Relaxed structures: Cu(111) on ZnO(10−10) (wurtzite structure)

The metal film is strained to fit the substrate, and the learned potential PET-MAD placed it. DFT then relaxed the substrate's upper half and the film's two nearest planes, with the rest of the film rigid.

The substrate's slab alone (24 O and 24 Zn atoms), relaxed in r2SCAN+rVV10:
48
Lattice="0 5.1955 0 -12.9007 0 0 0 0 25.7708" pbc="T T F"
O -9.675 1.986 5.5
O -6.45 1.986 5.5
O -3.225 1.986 5.5
O 0 1.986 5.5
Zn -9.678 0.167 5.771
Zn -6.453 0.167 5.771
Zn -3.228 0.167 5.771
Zn -0.003 0.167 5.771
Zn -11.287 2.583 6.318
Zn -8.062 2.583 6.318
Zn -4.837 2.583 6.318
Zn -1.612 2.583 6.318
O -11.291 4.55 6.381
O -8.066 4.55 6.381
O -4.84 4.55 6.381
O -1.615 4.55 6.381
Zn -11.288 0.002 8.281
Zn -8.063 0.002 8.281
Zn -4.838 0.002 8.281
Zn -1.613 0.002 8.281
O -11.288 1.973 8.281
O -8.063 1.973 8.281
O -4.838 1.973 8.281
O -1.613 1.973 8.281
Zn -9.677 2.618 9.129
Zn -6.452 2.618 9.129
Zn -3.226 2.618 9.129
Zn -0.001 2.618 9.129
O -9.676 4.583 9.18
O -6.451 4.583 9.18
O -3.226 4.583 9.18
O -0.001 4.583 9.18
O -9.675 1.987 11.044
O -6.45 1.987 11.044
O -3.225 1.987 11.044
O 0 1.987 11.044
Zn -9.676 0.02 11.137
Zn -6.451 0.02 11.137
Zn -3.226 0.02 11.137
Zn -0.001 0.02 11.137
Zn -11.288 2.797 11.659
Zn -8.063 2.797 11.659
Zn -4.838 2.797 11.659
Zn -1.612 2.797 11.659
O -11.289 4.617 11.956
O -8.064 4.617 11.956
O -4.838 4.617 11.956
O -1.613 4.617 11.956

The strained film alone (48 Cu atoms), relaxed in r2SCAN+rVV10:
48
Lattice="0 5.1955 0 -12.9007 0 0 0 0 25.7708" pbc="T T F"
Cu -10.703 0.226 14.263
Cu -6.403 0.226 14.263
Cu -2.103 0.226 14.263
Cu -12.853 1.525 14.263
Cu -8.553 1.525 14.263
Cu -4.253 1.525 14.263
Cu -10.703 2.824 14.263
Cu -6.403 2.824 14.263
Cu -2.103 2.824 14.263
Cu -12.853 4.123 14.263
Cu -8.553 4.123 14.263
Cu -4.253 4.123 14.263
Cu -9.231 0.225 16.286
Cu -4.931 0.225 16.286
Cu -0.631 0.225 16.286
Cu -11.381 1.524 16.286
Cu -7.081 1.524 16.286
Cu -2.781 1.524 16.286
Cu -9.231 2.823 16.286
Cu -4.931 2.823 16.286
Cu -0.631 2.823 16.286
Cu -11.381 4.122 16.286
Cu -7.081 4.122 16.286
Cu -2.781 4.122 16.286
Cu -12.063 0.227 18.323
Cu -7.763 0.227 18.323
Cu -3.463 0.227 18.323
Cu -9.913 1.526 18.323
Cu -5.613 1.526 18.323
Cu -1.313 1.526 18.323
Cu -12.063 2.824 18.323
Cu -7.763 2.824 18.323
Cu -3.463 2.824 18.323
Cu -9.913 4.123 18.323
Cu -5.613 4.123 18.323
Cu -1.313 4.123 18.323
Cu -10.63 0.227 20.379
Cu -6.329 0.227 20.379
Cu -2.029 0.227 20.379
Cu -12.78 1.526 20.379
Cu -8.48 1.526 20.379
Cu -4.179 1.526 20.379
Cu -10.63 2.824 20.379
Cu -6.329 2.824 20.379
Cu -2.029 2.824 20.379
Cu -12.78 4.123 20.379
Cu -8.48 4.123 20.379
Cu -4.179 4.123 20.379
